Relaxed structures from a DFT study of these cases:
- rutile TiO2 with 1 Al for Ti and 1 V for Ti in 8 formula units; lowest arrangement found, stress-free
- anatase TiO2 with 1 Al for Ti and 1 V for Ti in 8 formula units; lowest arrangement found, stress-free
- α-PbO2-type TiO2 with 1 Al for Ti and 1 V for Ti in 8 formula units; lowest arrangement found, stress-free
- brookite TiO2 with 1 Al for Ti and 1 V for Ti in 8 formula units; lowest arrangement found, stress-free

They can include metastable forms, forms that only their symmetry keeps from distorting, and reference structures, such as a clean host or a free molecule. Many lattices were held, and may come from another functional. Learned potentials proposed many of the starting structures, and made any amorphous part.

A crystal, started in the rutile structure (AlTi6VO16), loosely relaxed in PBEsol with the lattice free:
{"group": "Cm", "cell": {"a": 9.146, "b": 11.687, "c": 6.422, "beta": 134.52}, "sites": [["Al", "2a", 0.1178, 0.5, 0.4901], ["O", "2a", 0.1097, 0.5, 0.1819], ["O", "2a", 0.112, 0.5, 0.7877], ["O", "2a", 0.1175, 0, 0.7887], ["O", "2a", 0.1178, 0, 0.1915], ["O", "4b", 0.1161, 0.2511, 0.1879], ["O", "4b", 0.1171, 0.2499, 0.7974], ["O", "4b", 0.3048, 0.1228, 0.6778], ["O", "4b", 0.3131, 0.3785, 0.6874], ["O", "4b", 0.4217, 0.3831, 0.2978], ["O", "4b", 0.4237, 0.1231, 0.2991], ["Ti", "4b", 0.0895, 0.3786, 0.9623], ["Ti", "4b", 0.135, 0.1271, 0.0238], ["Ti", "4b", 0.1362, 0.2595, 0.5179], ["V", "2a", 0.0789, 0, 0.4733]]}

A crystal, started in the rutile structure (1 Al, 16 O, 6 Ti and 1 V atoms), loosely relaxed in PBEsol with the lattice free:
24
Lattice="4.5721 4.5725 -0.0004 4.5834 -4.5839 0.0054 -4.5809 0.0094 -5.8323" pbc="T T T"
O 3.132 -1.457 -5.777
O -3.22 1.353 -5.811
Al 2.195 -2.315 -4.371
O 3.639 0.824 -4.399
Ti 2.365 2.31 -4.443
O 0.857 3.604 -4.409
O 0.831 -0.939 -4.313
O -0.93 0.852 -4.304
O 1.348 -3.254 -2.976
O 3.124 -1.465 -2.957
Ti 4.457 -0.137 -2.973
V -0.002 0.177 -3.003
O 1.32 1.295 -2.926
O 3.141 3.105 -2.929
O 3.673 -3.787 -1.564
Ti 2.1 -2.367 -1.562
O 0.835 -0.962 -1.512
O 5.454 -0.991 -1.483
O 3.667 0.811 -1.448
Ti 2.434 2.279 -1.394
Ti 4.67 -0.15 -0.055
O 3.172 -1.463 -0.042
Ti 0.08 -0.006 -0.038
O 5.951 1.307 -0.017

A crystal, started in the rutile structure (1 Al, 16 O, 6 Ti and 1 V atoms), relaxed in PBEsol with the lattice free:
24
Lattice="4.6253 4.6218 -0.0027 4.5444 -4.5409 -0.0021 -4.5818 -0.0402 -5.8324" pbc="T T T"
O 1.458 1.437 -5.784
O -1.414 -1.403 -5.738
Ti 2.221 -2.384 -4.499
O 0.905 -0.878 -4.374
O -0.863 0.906 -4.38
O 3.682 0.932 -4.377
V 2.383 2.579 -4.383
O 0.959 3.659 -4.384
O 3.17 3.179 -2.974
O 1.354 -3.183 -2.938
O 3.158 -1.372 -2.904
Ti 4.426 0.017 -2.863
Ti 0.175 0.163 -2.936
O 1.448 1.437 -2.916
Ti 2.173 -2.287 -1.56
O 3.637 -3.645 -1.482
O 0.876 -0.894 -1.458
O 5.485 -0.846 -1.471
Al 2.285 2.308 -1.472
O 3.681 0.954 -1.443
O 3.187 3.21 -0.053
Ti 4.762 0.132 -0.012
Ti 9.005 0.071 -0.028
O 1.391 1.399 -0.048

A crystal, started in the rutile structure (1 Al, 16 O, 6 Ti and 1 V atoms), relaxed in r2SCAN+rVV10 with the lattice free:
24
Lattice="4.6114 4.6073 -0.0033 4.5328 -4.5286 -0.0017 -4.569 -0.0383 -5.8498" pbc="T T T"
O 1.448 1.431 -5.809
O -1.411 -1.399 -5.749
Ti 2.217 -2.365 -4.514
O 0.905 -0.874 -4.387
O -0.862 0.906 -4.392
O 3.665 0.932 -4.392
V 2.386 2.567 -4.388
O 0.956 3.643 -4.397
O 3.162 3.173 -2.98
O 1.348 -3.177 -2.949
O 3.15 -1.369 -2.917
Ti 4.421 0.017 -2.869
Ti 0.172 0.163 -2.944
O 1.445 1.437 -2.918
Ti 2.167 -2.288 -1.563
O 3.629 -3.633 -1.483
O 0.876 -0.891 -1.465
O 5.469 -0.85 -1.473
O 3.665 0.953 -1.451
Al 2.276 2.3 -1.474
O 1.388 1.395 -0.052
O 3.178 3.198 -0.063
Ti 4.739 0.13 -0.014
Ti 8.991 0.071 -0.027

A crystal, started in the rutile structure (1 Al, 16 O, 6 Ti and 1 V atoms), relaxed in LDA with the lattice free:
24
Lattice="4.5641 4.5618 -0.0031 4.5055 -4.5032 -0.002 -4.5316 -0.0287 -5.7896" pbc="T T T"
O -1.392 -1.383 -5.705
O 1.434 1.418 -5.732
Ti 2.221 -2.336 -4.462
O 0.94 3.622 -4.35
O 0.893 -0.879 -4.342
O -0.865 0.893 -4.348
O 3.63 0.928 -4.344
V 2.354 2.528 -4.348
O 1.34 -3.159 -2.918
O 3.126 -1.367 -2.894
Ti 0.156 0.143 -2.914
O 1.427 1.42 -2.904
O 3.137 3.147 -2.947
Ti 4.399 0.016 -2.848
O 3.602 -3.612 -1.471
Ti 2.158 -2.275 -1.54
O 5.427 -0.856 -1.462
Al 2.257 2.277 -1.461
O 0.87 -0.888 -1.446
O 3.633 0.936 -1.432
O 3.15 3.171 -0.051
Ti 4.685 0.107 -0.015
Ti 8.94 0.072 -0.023
O 1.366 1.376 -0.05

A crystal, started in the columbite structure (1 Al, 16 O, 6 Ti and 1 V atoms), loosely relaxed in PBEsol with the lattice free:
24
Lattice="0.0115 0.0024 4.8389 4.5311 5.4963 0.0135 -4.466 5.4422 -0.0078" pbc="T T T"
O -1.165 2.09 0.427
O -0.99 4.866 0.43
O 3.529 4.917 0.399
O -1.204 7.597 0.369
Al 0.005 0.861 1.231
Ti -2.181 3.66 1.205
Ti 2.31 3.749 1.186
Ti 0.072 6.497 1.191
O -3.437 4.849 2
O 1.053 4.87 2.046
O 1.244 2.088 2.103
O 1.261 7.595 2.062
O -1.173 3.405 2.837
O 3.56 6.163 2.825
O -1.177 8.837 2.813
O -1.065 6.184 2.879
V -2.303 7.231 3.574
Ti 0.055 9.957 3.578
Ti 0.04 4.555 3.657
Ti 2.408 7.287 3.692
O 1.262 3.404 4.452
O -3.357 6.207 4.459
O 1.076 6.158 4.461
O 1.304 8.908 4.463

A crystal, started in the columbite structure (AlTi6VO16), loosely relaxed in PBEsol with the lattice free:
{"group": "C2", "cell": {"a": 9.0, "b": 10.949, "c": 4.839, "beta": 90.23}, "sites": [["Al", "2b", 0, 0.4235, 0.5], ["O", "4c", 0.1107, 0.5587, 0.6816], ["O", "4c", 0.1113, 0.4423, 0.176], ["O", "4c", 0.115, 0.9418, 0.1686], ["O", "4c", 0.1158, 0.0605, 0.6677], ["O", "4c", 0.1275, 0.6867, 0.1604], ["O", "4c", 0.1359, 0.809, 0.6685], ["O", "4c", 0.1359, 0.3095, 0.6647], ["O", "4c", 0.1369, 0.1914, 0.1639], ["Ti", "2a", 0, 0.0795, 0], ["Ti", "2b", 0, 0.9105, 0.5], ["Ti", "4c", 0.2371, 0.3425, 0.9971], ["Ti", "4c", 0.2444, 0.1684, 0.4915], ["V", "2a", 0, 0.5913, 0]]}

A crystal, started in the columbite structure (1 Al, 16 O, 6 Ti and 1 V atoms), loosely relaxed in PBEsol with the lattice free:
24
Lattice="-0.0038 -0.0009 4.844 4.4934 5.4596 -0.0046 -4.506 5.4699 0.0024" pbc="T T T"
O 3.503 4.799 0.318
O -1.234 2.101 0.386
O -1.055 4.807 0.405
O -1.25 7.537 0.372
Ti 0.104 0.964 1.157
Ti 2.193 3.658 1.157
Ti -0.097 6.437 1.238
Ti -2.226 3.633 1.266
O 1.025 4.798 2.027
O 1.212 7.55 2.013
O 1.268 2.085 2.05
O -3.506 4.812 2.074
O -1.243 3.372 2.833
O -1.051 6.126 2.842
O 3.465 6.07 2.786
O -1.152 8.875 2.861
Ti -0.025 4.606 3.635
Ti 2.282 7.167 3.601
Al -2.272 7.311 3.646
V -0.005 9.948 3.641
O 1.233 3.353 4.428
O -3.478 6.105 4.428
O 1.129 8.889 4.401
O 1.029 6.095 4.463

A crystal, started in the columbite structure (AlTi6VO16), loosely relaxed in PBEsol with the lattice free:
{"group": "C2", "cell": {"a": 8.996, "b": 10.928, "c": 4.84, "beta": 90.18}, "sites": [["Al", "2a", 0, 0.9211, 0], ["O", "4c", 0.1107, 0.5581, 0.1818], ["O", "4c", 0.1118, 0.9389, 0.675], ["O", "4c", 0.1142, 0.4425, 0.6704], ["O", "4c", 0.1159, 0.0569, 0.1675], ["O", "4c", 0.1262, 0.6856, 0.6589], ["O", "4c", 0.1346, 0.809, 0.1613], ["O", "4c", 0.1371, 0.3059, 0.1724], ["O", "4c", 0.1391, 0.1895, 0.6656], ["Ti", "2a", 0, 0.4085, 0], ["Ti", "2b", 0, 0.082, 0.5], ["Ti", "4c", 0.2419, 0.8422, 0.4856], ["Ti", "4c", 0.2478, 0.1667, 0.9912], ["V", "2b", 0, 0.5883, 0.5]]}

A crystal, started in the columbite structure (AlTi6VO16), relaxed in PBEsol with the lattice free:
{"group": "C2", "cell": {"a": 9.01, "b": 10.934, "c": 4.841, "beta": 90.24}, "sites": [["Al", "2a", 0, 0.0752, 0], ["O", "4c", 0.1109, 0.5575, 0.6824], ["O", "4c", 0.1134, 0.0596, 0.6743], ["O", "4c", 0.1141, 0.4416, 0.1699], ["O", "4c", 0.1146, 0.9411, 0.1674], ["O", "4c", 0.126, 0.6859, 0.1604], ["O", "4c", 0.1353, 0.1875, 0.1607], ["O", "4c", 0.1371, 0.3061, 0.6679], ["O", "4c", 0.1375, 0.8075, 0.6651], ["Ti", "2b", 0, 0.4125, 0.5], ["Ti", "2b", 0, 0.9125, 0.5], ["Ti", "4c", 0.2369, 0.1601, 0.4824], ["Ti", "4c", 0.2478, 0.3382, 0.0052], ["V", "2a", 0, 0.5917, 0]]}

A crystal, started in the columbite structure (AlTi6VO16), loosely relaxed in r2SCAN+rVV10 with the lattice free:
{"group": "C2", "cell": {"a": 8.998, "b": 10.931, "c": 4.843, "beta": 90.26}, "sites": [["Al", "2a", 0, 0.0752, 0], ["O", "4c", 0.1113, 0.5572, 0.6832], ["O", "4c", 0.1135, 0.0591, 0.6756], ["O", "4c", 0.1145, 0.442, 0.1704], ["O", "4c", 0.1147, 0.9417, 0.1671], ["O", "4c", 0.1256, 0.6862, 0.1607], ["O", "4c", 0.1342, 0.1875, 0.161], ["O", "4c", 0.1369, 0.3058, 0.6678], ["O", "4c", 0.1372, 0.8071, 0.6656], ["Ti", "2b", 0, 0.4125, 0.5], ["Ti", "2b", 0, 0.9127, 0.5], ["Ti", "4c", 0.2362, 0.1599, 0.482], ["Ti", "4c", 0.2479, 0.3385, 0.005], ["V", "2a", 0, 0.5922, 0]]}

A crystal, started in the columbite structure (AlTi6VO16), loosely relaxed in LDA with the lattice free:
{"group": "C2", "cell": {"a": 8.937, "b": 10.824, "c": 4.805, "beta": 90.31}, "sites": [["Al", "2a", 0, 0.0752, 0], ["O", "4c", 0.1109, 0.5576, 0.6822], ["O", "4c", 0.1133, 0.0593, 0.6748], ["O", "4c", 0.1138, 0.4423, 0.1693], ["O", "4c", 0.1147, 0.9412, 0.1676], ["O", "4c", 0.1267, 0.6862, 0.1611], ["O", "4c", 0.1351, 0.1879, 0.16], ["O", "4c", 0.1371, 0.3059, 0.6675], ["O", "4c", 0.1377, 0.807, 0.6647], ["Ti", "2b", 0, 0.4127, 0.5], ["Ti", "2b", 0, 0.9131, 0.5], ["Ti", "4c", 0.2375, 0.1603, 0.4834], ["Ti", "4c", 0.2479, 0.3374, 0.0052], ["V", "2a", 0, 0.5909, 0]]}

A crystal, started in the brookite structure (1 Al, 16 O, 6 Ti and 1 V atoms), loosely relaxed in PBEsol with the lattice free:
24
Lattice="-0.0078 -0.0351 5.0698 0.0011 5.4107 -0.0372 -9.1104 -0.0018 0.0137" pbc="T T T"
O -7.026 2.276 0.207
O -6.614 4.988 0.296
Ti -3.304 2.415 0.711
Ti -1.155 4.969 0.713
O -9.011 0.902 0.989
O -4.646 3.684 0.996
O -4.559 0.924 1.596
O -0.13 3.611 1.638
V -5.722 5.116 1.839
Ti -7.924 2.365 1.867
O -2.456 2.181 2.378
O -2.131 4.86 2.384
O -6.967 0.68 2.745
O -6.657 3.44 2.74
Al -1.198 3.369 3.207
Ti -3.317 0.641 3.297
O -4.693 4.759 3.444
O -9.048 1.984 3.502
O -0.107 4.662 4.135
O -4.466 2.031 4.172
Ti -8.085 0.692 4.374
Ti -5.725 3.346 4.413
O -2.105 3.392 4.848
O -2.488 0.68 4.956

A crystal, started in the brookite structure (1 Al, 16 O, 6 Ti and 1 V atoms), loosely relaxed in PBEsol with the lattice free:
24
Lattice="-0.0111 -0.0149 5.0696 -0.0292 5.4104 -0.0158 -9.1102 0.0489 0.0198" pbc="T T T"
O -7.061 2.123 0.135
O -6.714 4.882 0.282
Ti -3.43 2.268 0.714
Ti -1.226 4.919 0.691
O -9.016 0.833 0.936
O -4.711 3.563 0.95
O -4.616 0.8 1.576
O -0.137 3.5 1.574
Ti -8.001 2.253 1.828
V -5.882 5.011 1.854
O -2.165 4.797 2.346
O -2.533 2.082 2.35
O -6.684 3.333 2.68
O -7.009 0.548 2.781
Ti -3.392 0.523 3.251
Ti -1.128 3.255 3.277
O -4.751 4.638 3.427
O -9.029 1.893 3.453
O -4.523 1.916 4.134
O -0.121 4.581 4.118
Al -7.992 0.617 4.43
Ti -5.782 3.23 4.389
O -2.524 0.59 4.906
O -2.161 3.3 4.882

A crystal, started in the brookite structure (1 Al, 16 O, 6 Ti and 1 V atoms), loosely relaxed in PBEsol with the lattice free:
24
Lattice="0 0.0202 5.0677 -0.003 5.4054 0.0214 -9.1141 0.005 0" pbc="T T T"
O -7.052 2.032 0.176
O -6.73 4.79 0.196
Ti -3.393 2.283 0.738
V -1.212 4.974 0.683
O -9.088 0.754 0.938
O -4.692 3.537 0.965
O -4.475 0.828 1.591
O -0.105 3.505 1.597
Ti -7.94 2.21 1.861
Ti -5.85 4.956 1.852
O -2.069 4.876 2.267
O -2.488 2.169 2.381
O -6.681 3.315 2.73
O -7.059 0.601 2.752
Ti -3.473 0.583 3.206
Ti -1.105 3.257 3.264
O -9.036 1.886 3.492
O -4.664 4.623 3.49
O -4.469 1.92 4.163
O -0.134 4.634 4.183
Al -7.96 0.574 4.389
Ti -5.797 3.261 4.423
O -2.411 0.603 4.909
O -2.108 3.373 4.919

A crystal, started in the brookite structure (1 Al, 16 O, 6 Ti and 1 V atoms), loosely relaxed in PBEsol with the lattice free:
24
Lattice="0.0198 -0.0211 5.0638 -0.0167 5.4124 -0.0224 -9.1195 0.0281 -0.0352" pbc="T T T"
O -6.643 4.843 0.129
O -7.038 2.14 0.235
Ti -1.202 4.978 0.648
Al -3.373 2.159 0.675
O -9.005 0.855 0.946
O -4.661 3.509 0.926
O -9.094 3.519 1.505
O -4.425 0.846 1.573
V -7.957 2.308 1.843
Ti -5.677 4.944 1.775
O -2.433 2.106 2.3
O -2.047 4.783 2.355
O -6.998 0.588 2.693
O -6.706 3.24 2.674
Ti -3.346 0.546 3.207
Ti -1.265 3.19 3.276
O -8.977 1.929 3.388
O -4.638 4.601 3.412
O -4.415 1.886 4.14
O -0.083 4.596 4.131
Ti -7.879 0.516 4.348
Ti -5.636 3.221 4.403
O -2.409 0.648 4.897
O -2.111 3.292 4.894

A crystal, started in the brookite structure (1 Al, 16 O, 6 Ti and 1 V atoms), loosely relaxed in PBEsol with the lattice free:
24
Lattice="0.0216 0.0297 5.0704 0.0144 5.406 0.0315 -9.1154 -0.0243 -0.0383" pbc="T T T"
O -6.772 4.826 0.118
O -7.048 2.11 0.155
Ti -3.454 2.231 0.653
O -9.034 0.79 0.832
Ti -1.266 4.906 0.778
O -4.757 3.543 0.877
O -4.545 0.835 1.581
O -0.134 3.534 1.601
Ti -7.865 2.223 1.808
Ti -5.735 4.863 1.861
O -2.507 2.143 2.323
O -2.134 4.869 2.376
O -7.106 0.601 2.74
O -6.692 3.306 2.738
Ti -1.211 3.178 3.195
Ti -3.534 0.61 3.275
O -9.066 1.89 3.469
O -4.729 4.612 3.481
O -4.52 1.952 4.111
O -0.021 4.677 4.083
V -8.008 0.464 4.369
Al -5.805 3.283 4.381
O -2.489 0.683 4.874
O -2.111 3.405 4.887

A crystal, started in the brookite structure (1 Al, 16 O, 6 Ti and 1 V atoms), relaxed in PBEsol with the lattice free:
24
Lattice="0.0095 -0.0224 5.0829 0.0206 5.3985 -0.0238 -9.0783 -0.0347 -0.017" pbc="T T T"
O -6.992 2.099 0.136
O -6.579 4.809 0.225
Al -3.342 2.16 0.64
Ti -1.143 4.823 0.682
O -8.977 0.738 0.918
O -4.592 3.556 0.981
O -4.526 0.816 1.512
O -0.091 3.47 1.586
V -5.525 4.863 1.737
Ti -7.886 2.111 1.809
O -2.499 2.077 2.296
O -2.096 4.789 2.354
O -6.948 0.504 2.686
O -6.606 3.248 2.692
Ti -1.244 3.173 3.221
Ti -3.323 0.574 3.284
O -4.658 4.653 3.406
O -8.997 1.813 3.45
O -0.066 4.544 4.112
O -4.414 1.942 4.174
Ti -7.933 0.471 4.31
Ti -5.741 3.207 4.333
O -2.452 0.613 4.923
O -2.117 3.284 4.875

A crystal, started in the brookite structure (1 Al, 16 O, 6 Ti and 1 V atoms), loosely relaxed in r2SCAN+rVV10 with the lattice free:
24
Lattice="0.009 -0.0214 5.0825 0.021 5.3967 -0.0227 -9.0708 -0.0354 -0.0161" pbc="T T T"
O -6.981 2.088 0.135
O -6.577 4.796 0.228
Al -3.339 2.164 0.641
Ti -1.146 4.826 0.685
O -8.975 0.745 0.913
O -4.583 3.557 0.981
O -4.528 0.819 1.51
O -0.089 3.476 1.59
V -5.517 4.864 1.739
Ti -7.879 2.114 1.808
O -2.499 2.075 2.289
O -2.096 4.785 2.357
O -6.937 0.509 2.686
O -6.602 3.252 2.694
Ti -1.243 3.17 3.224
Ti -3.319 0.579 3.285
O -8.995 1.803 3.445
O -4.649 4.648 3.404
O -0.062 4.534 4.119
O -4.408 1.939 4.18
Ti -7.924 0.465 4.312
Ti -5.735 3.202 4.334
O -2.45 0.623 4.926
O -2.123 3.287 4.877

A crystal, started in the brookite structure (1 Al, 16 O, 6 Ti and 1 V atoms), loosely relaxed in LDA with the lattice free:
24
Lattice="0.0111 -0.0203 5.0419 0.016 5.3516 -0.0215 -9.0049 -0.027 -0.0198" pbc="T T T"
O -6.937 2.088 0.127
O -6.529 4.777 0.22
Al -3.325 2.14 0.641
Ti -1.15 4.781 0.674
O -8.9 0.737 0.91
O -4.562 3.525 0.97
O -4.484 0.816 1.504
O -0.093 3.441 1.57
V -5.497 4.825 1.73
Ti -7.825 2.102 1.791
O -2.476 2.064 2.278
O -2.081 4.748 2.338
O -6.884 0.505 2.657
O -6.552 3.236 2.66
Ti -1.231 3.15 3.197
Ti -3.297 0.576 3.253
O -8.921 1.805 3.421
O -4.619 4.612 3.384
O -4.38 1.923 4.137
O -0.069 4.504 4.077
Ti -7.865 0.476 4.279
Ti -5.687 3.19 4.297
O -2.107 3.258 4.841
O -2.429 0.613 4.888
